Monoclinic Cd3Ga3Bi3SeS2 from first principles

Cd3Ga3Bi3SeS2 was modelled from CdGaSbSe (R3m; itself a constructed crystal) by replacing 66.7% of the Se by S in an ordered pattern, then replacing Sb by Bi.

We optimised the atoms and lattice with plane-wave r2SCAN in our DFT code, keeping the symmetry. For comparison we relaxed it with PBEsol (our DFT code) and the machine-learned potential SevenNet-0.

Computing times, on virtual CPUs of a shared AMD EPYC server
Method | k-points | One run
r2SCAN (our DFT code) | 5×5×5 | 3.3 min on 2 CPUs
r2SCAN (VASP) | 5×5×5 | not given
PBEsol (our DFT code) | 5×5×5 | 3.2 min on 1 CPU
r2SCAN+rVV10+SOC (our DFT code) | 5×5×5 | 3.9 min on 16 CPUs
HSE06 (our DFT code) | 5×5×5 | 4.6 min on 16 CPUs
SevenNet-0 | n/a | under 1 s on 1 CPU
One run is the wall time to compute the 12-atom cell from scratch, at fixed geometry with those k-points, plus any analysis of its bands, orbitals and charges, which differs between methods.

The formation energy's elemental references include the S8 molecule. The density of states is a broadened average over interpolated bands, and can be 20% or more from the value at the Fermi level itself.

data_Cd3Ga3Bi3SeS2
_symmetry_space_group_name_H-M 'Cm'
_symmetry_Int_Tables_number 8
_cell_length_a 7.563
_cell_length_b 13.101
_cell_length_c 7.509
_cell_angle_alpha 90
_cell_angle_beta 109.6
_cell_angle_gamma 90
loop_
_atom_site_label
_atom_site_fract_x
_atom_site_fract_y
_atom_site_fract_z
Ga1 0.1566 0.3333 0.4705
Ga2 0.1608 0 0.4815
S1 0.0461 0.3339 0.1388
Se1 0.0452 0 0.1338
Cd1 0.1765 0.1725 0.0154
Cd2 0.6626 0 0.0152
Bi1 0.0356 0.1679 0.6091
Bi2 0.5378 0 0.6094

Property | Method and value
Formation energy (eV/atom) | r2SCAN gives −0.387, PBEsol gives −0.257, SevenNet-0 gives −0.293
Volume per atom (Å³) | r2SCAN gives 29.21, PBEsol gives 28.67, SevenNet-0 gives 30.72
Bulk modulus (GPa) | SevenNet-0 gives 32
Density of states within 0.4 eV of E_F (states/eV per atom) | r2SCAN gives 0.04, PBEsol gives 0.06

It has no band gap in r2SCAN, and the states at the Fermi level are mainly Bi p and Ga p. It has none in HSE06 either.

At 0 K, SevenNet-0 finds no imaginary vibration at the zone centre.